Relaxed structures from a DFT study of Mg on Zn's site next to Sn on Ga's site in InGaZnO4 (P2/m); Ga and Zn ordered in rows

They can include metastable forms, forms that only their symmetry keeps from distorting, and reference structures, such as a clean host or a free molecule. Many lattices were held, and may come from another functional. Learned potentials proposed many of the starting structures, and made any amorphous part.

A supercell with the defect (23 Ga, 24 In, 1 Mg, 96 O, 1 Sn and 23 Zn atoms, charge +1), relaxed in r2SCAN:
168
Lattice="-6.6269 -7.6318 8.5523 -6.6422 7.5823 -8.6074 -3.3892 -9.5682 -8.6349" pbc="T T T"
O -9.966 -1.952 -14.956
Ga -8.351 -2.92 -14.745
O -13.359 -5.796 -12.838
O -6.701 -5.78 -12.8
O -8.354 -2.927 -12.806
O -9.984 -0.08 -12.818
O -10.002 -5.775 -12.704
O -11.647 -2.921 -12.705
O -8.316 2.817 -12.664
In -11.677 -4.838 -11.699
In -8.36 -4.829 -11.682
In -10.001 -1.981 -11.681
In -6.692 -1.962 -11.671
In -8.333 0.893 -11.67
O -11.706 -6.751 -10.691
O -6.722 -3.877 -10.658
O -8.366 -1.024 -10.661
O -8.369 -6.73 -10.551
O -10.012 -3.883 -10.559
Zn -11.686 -6.733 -8.711
Zn -5.043 -6.715 -8.668
Zn -6.695 -3.86 -8.681
Zn -8.331 -1.016 -8.681
Zn -9.92 1.865 -8.702
Ga -13.364 -9.598 -8.639
Ga -6.716 -9.574 -8.605
Ga -8.371 -6.731 -8.613
Ga -10.014 -3.897 -8.62
Ga -11.639 -1.081 -8.631
Ga -5.034 -1.007 -8.594
Ga -6.677 1.854 -8.588
Ga -8.321 4.706 -8.578
O -13.388 -7.721 -8.443
O -6.752 -7.693 -8.402
O -8.396 -4.851 -8.405
O -10.03 -2.015 -8.417
O -6.707 3.734 -8.378
O -9.98 -7.649 -8.313
O -11.626 -4.802 -8.316
O -4.995 -4.782 -8.281
O -6.634 -1.931 -8.284
O -8.27 0.916 -8.285
O -13.375 -9.62 -6.493
O -6.736 -9.602 -6.462
O -15.018 -6.761 -6.497
O -8.39 -6.745 -6.455
O -10.036 -3.892 -6.462
O -11.682 -1.04 -6.473
O -9.965 -9.557 -6.376
O -11.615 -6.697 -6.371
O -3.396 -3.864 -6.437
O -13.259 -3.841 -6.37
O -5.04 -1.01 -6.442
O -6.693 1.841 -6.434
O -9.922 1.887 -6.351
O -8.348 4.691 -6.441
O -4.968 -6.673 -6.324
O -6.619 -3.814 -6.326
O -8.273 -0.967 -6.339
O -4.926 4.761 -6.316
Ga -8.347 -10.516 -6.172
Ga -10.002 -7.669 -6.182
Ga -11.643 -4.814 -6.167
Zn -11.675 -10.537 -6.101
Zn -5.032 -10.523 -6.076
Zn -13.317 -7.686 -6.101
Zn -6.681 -7.663 -6.099
Ga -3.352 -7.647 -6.15
Zn -8.327 -4.806 -6.093
Ga -5.004 -4.785 -6.144
Zn -9.974 -1.964 -6.069
Ga -6.651 -1.928 -6.145
Ga -8.299 0.917 -6.137
Zn -3.352 -1.939 -6.026
Zn -4.999 0.917 -6.03
Zn -6.638 3.776 -6.046
O -8.353 -10.547 -4.237
O -10.013 -7.687 -4.241
O -11.646 -4.82 -4.226
O -5.005 -4.787 -4.198
O -13.29 -1.959 -4.216
O -6.651 -1.917 -4.2
O -8.314 0.922 -4.199
O -9.991 -13.394 -4.105
O -11.646 -10.539 -4.124
O -13.292 -7.677 -4.123
O -6.654 -7.651 -4.111
O -8.295 -4.788 -4.103
O -9.955 -1.934 -4.091
O -11.613 0.92 -4.076
O -4.959 0.939 -4.055
O -3.318 -1.911 -4.048
In -8.355 -6.728 -3.162
In -11.674 -12.446 -3.103
In -8.351 -12.433 -3.077
In -10.007 -9.588 -3.111
In -6.682 -9.572 -3.103
In -11.654 -6.727 -3.108
In -4.988 -6.715 -3.145
In -13.294 -3.872 -3.099
In -9.978 -3.858 -3.099
In -6.652 -3.811 -3.121
In -11.626 -1.009 -3.067
In -8.313 -0.981 -3.078
In -9.958 1.868 -3.064
In -6.642 1.877 -3.063
In -3.348 -3.828 -3.04
In -4.988 -0.977 -3.035
In -1.671 -0.974 -3.018
In -3.327 1.892 -3.023
O -11.699 -14.358 -2.094
O -6.705 -11.478 -2.079
O -8.356 -8.628 -2.106
O -9.994 -5.783 -2.101
O -3.384 -5.763 -2.064
O -11.648 -2.932 -2.075
O -6.674 -0.038 -2.053
O -8.353 -14.336 -1.964
O -10.008 -11.487 -1.977
O -11.65 -8.633 -1.982
O -5.019 -8.6 -1.959
O -13.3 -5.778 -1.977
O -6.661 -5.755 -2.006
O -8.312 -2.899 -1.956
O -5.026 -2.902 -2.016
O -1.672 -2.878 -1.913
O -9.964 -0.039 -1.949
O -3.318 -0.01 -1.912
Zn -6.687 -11.473 -0.094
Zn -8.356 -8.687 -0.13
Zn -10.048 -5.749 -0.128
Zn -11.634 -2.906 -0.095
Zn -6.641 -0.008 -0.075
Ga -8.361 -14.334 -0.017
Ga -10.015 -11.497 -0.032
Sn -6.68 -5.763 0.004
Ga -8.359 -2.855 -0.021
Mg -4.965 -2.836 -0.027
O -8.394 -12.45 0.161
O -10.054 -9.617 0.162
O -11.701 -6.757 0.165
O -4.971 -6.765 0.196
O -6.697 -3.783 0.18
O -8.356 -0.992 0.193
O -1.718 -0.992 0.226
O -9.967 -15.267 0.266
O -6.63 -9.526 0.285
O -8.373 -6.741 0.271
O -9.922 -3.835 0.287
O -3.291 -3.798 0.295
O -11.567 -0.977 0.291
O -4.934 -0.921 0.302
O -6.706 -5.776 2.127
O -8.336 -2.913 2.131
O -8.264 -8.577 2.249
O -9.91 -5.724 2.246
O -4.931 -2.844 2.188
Zn -8.323 -12.412 2.52
Ga -6.646 -9.545 2.453
Ga -8.338 -6.718 2.512
Ga -9.943 -3.837 2.45
Ga -3.309 -3.811 2.471
Zn -4.945 -6.712 2.584
Zn -6.637 -3.789 2.59
O -8.286 -6.689 4.413
In -6.628 -5.732 5.573
O -6.656 -7.656 6.547
Zn -6.633 -7.642 8.529
